Relaxed structures from a DFT study of these cases:
- an inhibitor layer of butyltrihydroxysilane (bound by Si(nBu)(OH)3 → SiC4H11O3* + ½ H2) on bare TiN(100)
- a full inhibitor layer of butyltrihydroxysilane (bound by Si(nBu)(OH)3 → SiC4H11O3* + ½ H2) on bare TiN(100)

They can include metastable forms and reference structures, such as a clean host or a free molecule. Learned potentials proposed many of the starting structures, and made any amorphous part.

A slab (C36H99N80O27Si9Ti80), relaxed in r2SCAN+rVV10 with the first 80 atoms held:
331
Lattice="13.3585 0 0 0 13.3585 0 0 0 27.5" pbc="T T F"
N 0 0 6
N 6.679 0 6
Ti 4.676 0.668 6
Ti 11.355 0.668 6
N 2.672 1.336 6
N 9.351 1.336 6
Ti 0.668 2.004 6
Ti 7.347 2.004 6
N 5.343 2.672 6
N 12.023 2.672 6
Ti 3.34 3.34 6
Ti 10.019 3.34 6
N 1.336 4.008 6
N 8.015 4.008 6
Ti 6.011 4.676 6
Ti 12.691 4.676 6
N 4.008 5.343 6
N 10.687 5.343 6
Ti 2.004 6.011 6
Ti 8.683 6.011 6
N 0 6.679 6
N 6.679 6.679 6
Ti 4.676 7.347 6
Ti 11.355 7.347 6
N 2.672 8.015 6
N 9.351 8.015 6
Ti 0.668 8.683 6
Ti 7.347 8.683 6
N 5.343 9.351 6
N 12.023 9.351 6
Ti 3.34 10.019 6
Ti 10.019 10.019 6
N 1.336 10.687 6
N 8.015 10.687 6
Ti 6.011 11.355 6
Ti 12.691 11.355 6
N 4.008 12.023 6
N 10.687 12.023 6
Ti 2.004 12.691 6
Ti 8.683 12.691 6
Ti 0 0 8.112
Ti 6.679 0 8.112
N 4.676 0.668 8.112
N 11.355 0.668 8.112
Ti 2.672 1.336 8.112
Ti 9.351 1.336 8.112
N 0.668 2.004 8.112
N 7.347 2.004 8.112
Ti 5.343 2.672 8.112
Ti 12.023 2.672 8.112
N 3.34 3.34 8.112
N 10.019 3.34 8.112
Ti 1.336 4.008 8.112
Ti 8.015 4.008 8.112
N 6.011 4.676 8.112
N 12.691 4.676 8.112
Ti 4.008 5.343 8.112
Ti 10.687 5.343 8.112
N 2.004 6.011 8.112
N 8.683 6.011 8.112
Ti 0 6.679 8.112
Ti 6.679 6.679 8.112
N 4.676 7.347 8.112
N 11.355 7.347 8.112
Ti 2.672 8.015 8.112
Ti 9.351 8.015 8.112
N 0.668 8.683 8.112
N 7.347 8.683 8.112
Ti 5.343 9.351 8.112
Ti 12.023 9.351 8.112
N 3.34 10.019 8.112
N 10.019 10.019 8.112
Ti 1.336 10.687 8.112
Ti 8.015 10.687 8.112
N 6.011 11.355 8.112
N 12.691 11.355 8.112
Ti 4.008 12.023 8.112
Ti 10.687 12.023 8.112
N 2.004 12.691 8.112
N 8.683 12.691 8.112
N 0.007 0 10.234
Ti 4.685 0.672 10.244
Ti 11.37 0.688 10.205
N 9.354 1.339 10.226
Ti 0.673 2.006 10.239
Ti 7.344 2.005 10.22
N 5.345 2.678 10.249
Ti 3.341 3.336 10.227
Ti 10.011 3.341 10.237
N 1.338 4.008 10.248
Ti 6.01 4.687 10.245
Ti 12.691 4.664 10.227
N 10.686 5.34 10.246
Ti 2.002 6.015 10.242
Ti 8.685 6.017 10.225
Ti 11.357 7.342 10.235
Ti 4.675 7.351 10.225
N 2.67 8.018 10.249
Ti 0.664 8.679 10.227
Ti 7.336 8.667 10.222
N 12.027 9.348 10.235
Ti 3.331 10.025 10.244
Ti 10.028 9.984 10.205
N 8.017 10.685 10.231
Ti 12.719 11.347 10.224
Ti 5.997 11.358 10.213
N 10.689 12.019 10.227
Ti 2.017 12.695 10.228
Ti 8.662 12.714 10.208
N 6.676 0.002 10.259
N 2.677 1.336 10.272
N 12.022 2.674 10.267
N 8.013 4.011 10.266
N 4.006 5.346 10.269
N 6.678 6.678 10.252
N 13.357 6.675 10.268
N 9.35 8.009 10.259
N 5.339 9.355 10.262
N 1.342 10.687 10.269
N 4.009 12.027 10.253
Ti 8.022 10.685 12.21
Ti 10.686 12.016 12.191
Ti 0.001 0.004 12.304
N 11.353 0.634 12.278
N 4.687 0.683 12.341
Ti 9.354 1.317 12.281
N 0.661 2.01 12.332
N 7.36 1.993 12.279
Ti 5.346 2.675 12.333
N 3.345 3.329 12.286
N 10.005 3.336 12.332
Ti 1.328 4.002 12.33
N 6.005 4.699 12.336
N 12.691 4.651 12.289
Ti 10.682 5.332 12.326
N 1.991 6.024 12.329
N 8.685 6.003 12.289
Ti 6.685 6.703 12.346
N 4.68 7.347 12.286
N 11.344 7.35 12.321
Ti 2.664 8.029 12.332
N 0.667 8.676 12.296
N 7.345 8.71 12.31
Ti 12.012 9.352 12.312
N 3.327 10.041 12.331
N 10.013 10.034 12.32
N 6.042 11.348 12.28
N 12.669 11.366 12.316
Ti 4.034 12.036 12.344
N 2.016 12.681 12.293
N 8.701 12.669 12.317
Ti 6.721 0.001 12.447
Ti 2.677 1.333 12.441
Ti 12.005 2.649 12.425
Ti 8.017 4.013 12.417
Ti 4.01 5.354 12.425
Ti 13.356 6.677 12.426
Ti 9.363 8.025 12.426
Ti 5.343 9.362 12.437
Ti 1.321 10.705 12.426
O 0.163 0.059 14.409
O 2.543 1.217 14.412
O 9.452 1.156 14.443
O 11.789 2.428 14.397
O 5.498 2.797 14.432
O 7.87 3.942 14.396
O 1.497 4.069 14.434
O 3.852 5.284 14.393
O 10.85 5.337 14.434
O 13.2 6.57 14.394
O 9.254 7.974 14.37
O 2.835 8.124 14.427
O 5.183 9.35 14.365
O 12.112 9.399 14.404
O 1.077 10.707 14.436
O 4.381 12.097 14.445
O 6.763 13.331 14.392
O 6.843 6.934 14.455
H 8.6 0.801 14.765
H 10.472 4.552 14.946
H 11.764 8.596 14.949
H 12.904 12.801 14.884
H 5.145 2.001 14.971
H 1.091 3.306 14.969
H 6.491 6.157 15.004
H 2.451 7.354 14.974
H 3.888 11.397 14.993
H 8.979 3.661 15.199
H 5.018 5.155 15.22
H 0.993 6.409 15.238
H 10.341 7.704 15.216
H 6.534 9.471 15.169
H 2.294 10.488 15.249
H 3.784 0.961 15.266
H 12.982 2.308 15.255
Si 6.599 3.629 15.346
Si 2.605 4.899 15.346
Si 11.953 6.174 15.345
Si 7.953 7.826 15.331
Si 3.944 8.971 15.323
Si 13.159 10.285 15.309
Si 5.52 12.924 15.337
Si 1.283 0.851 15.35
Si 10.543 2.059 15.35
O 7.383 9.309 15.66
O 12.252 11.653 15.675
O 4.66 0.911 15.777
O 0.493 2.227 15.791
O 9.822 3.459 15.771
O 5.884 5.038 15.771
O 1.857 6.293 15.788
O 11.21 7.569 15.773
O 3.169 10.358 15.761
H 11.316 11.503 15.84
H 11.872 0.474 16.646
H 7.377 1.68 16.579
H 3.423 2.964 16.571
H 12.785 4.252 16.593
H 8.75 5.905 16.565
H 4.721 7.056 16.603
H 6.542 11.111 16.621
H 2.26 12.353 16.606
H 0.498 8.41 16.685
C 11.061 1.166 16.883
C 7.107 2.703 16.876
C 3.125 3.979 16.865
C 12.459 5.261 16.871
C 8.428 6.909 16.878
C 4.442 8.083 16.863
C 0.219 9.449 16.904
C 6.101 12.079 16.877
C 1.837 13.326 16.879
H 9.5 13.02 17.027
H 2.7 0.553 17.225
H 8.049 3.161 17.195
H 4.056 4.457 17.191
H 0.009 5.759 17.229
H 9.344 7.39 17.24
H 5.373 8.554 17.201
H 6.956 12.685 17.215
H 1.13 9.911 17.3
H 11.517 1.928 17.529
H 11.53 9.122 17.554
C 9.977 0.42 17.666
H 10.551 4.658 17.71
H 6.513 6.341 17.734
H 2.48 7.648 17.679
H 4.239 11.351 17.713
H 5.223 2.173 17.81
H 1.236 3.422 17.773
H 0.026 12.529 17.756
H 9.18 1.11 17.958
C 11.456 5.183 18.027
C 3.429 8.074 18.014
C 12.476 9.485 17.97
C 5.112 11.926 18.037
C 0.866 13.165 18.049
C 6.165 2.653 18.082
C 2.165 3.92 18.057
C 7.455 6.791 18.054
H 0.434 0.779 18.315
H 11.14 6.193 18.312
H 3.213 9.105 18.321
H 12.305 10.522 18.281
H 4.731 12.911 18.334
H 5.918 3.675 18.392
H 1.892 4.938 18.359
H 7.211 7.791 18.431
H 11.367 12.454 18.616
H 8.285 4.957 18.793
H 7.058 0.895 18.92
H 3.095 2.191 18.916
H 12.437 3.498 18.924
H 4.173 6.262 18.886
H 13.032 7.623 18.879
H 6.151 10.273 18.933
C 10.537 13.102 18.913
H 1.992 11.597 18.99
H 9.067 11.511 19.054
C 2.785 3.191 19.243
C 12.053 4.476 19.239
C 8.042 5.952 19.185
C 3.925 7.279 19.216
C 12.819 8.651 19.198
C 5.742 11.242 19.247
C 6.79 1.904 19.255
C 1.543 12.557 19.273
H 7.733 2.394 19.533
H 3.706 3.705 19.539
H 8.998 6.388 19.495
H 10.977 0.51 19.561
H 12.929 5.036 19.586
H 4.864 7.714 19.577
H 0.389 9.028 19.643
H 6.599 11.833 19.585
H 2.38 13.199 19.573
C 9.506 12.291 19.683
H 10.774 8.264 19.8
H 1.973 6.768 20.012
H 8.693 12.928 20.039
H 10.196 3.715 20.06
H 6.17 5.364 20.113
H 3.92 10.426 20.098
H 4.951 1.29 20.227
H 0.948 2.52 20.182
C 11.701 8.652 20.231
H 13.139 11.681 20.188
C 2.912 7.216 20.35
C 1.858 3.066 20.443
C 11.068 4.291 20.384
C 7.126 5.815 20.392
C 4.769 11.043 20.401
C 0.597 12.36 20.449
C 5.885 1.802 20.474
H 11.496 9.666 20.584
H 9.952 11.806 20.553
H 2.68 8.216 20.726
H 4.372 12 20.748
H 1.557 4.05 20.814
H 10.706 5.253 20.754
H 6.91 6.79 20.836
H 0.15 13.309 20.757
H 5.627 2.792 20.86
H 11.95 8.04 21.099
H 11.527 3.762 21.222
H 7.578 5.189 21.165
H 3.283 6.623 21.188
H 5.249 10.553 21.25
H 6.366 1.245 21.281
H 2.342 2.534 21.265
H 1.115 11.938 21.313
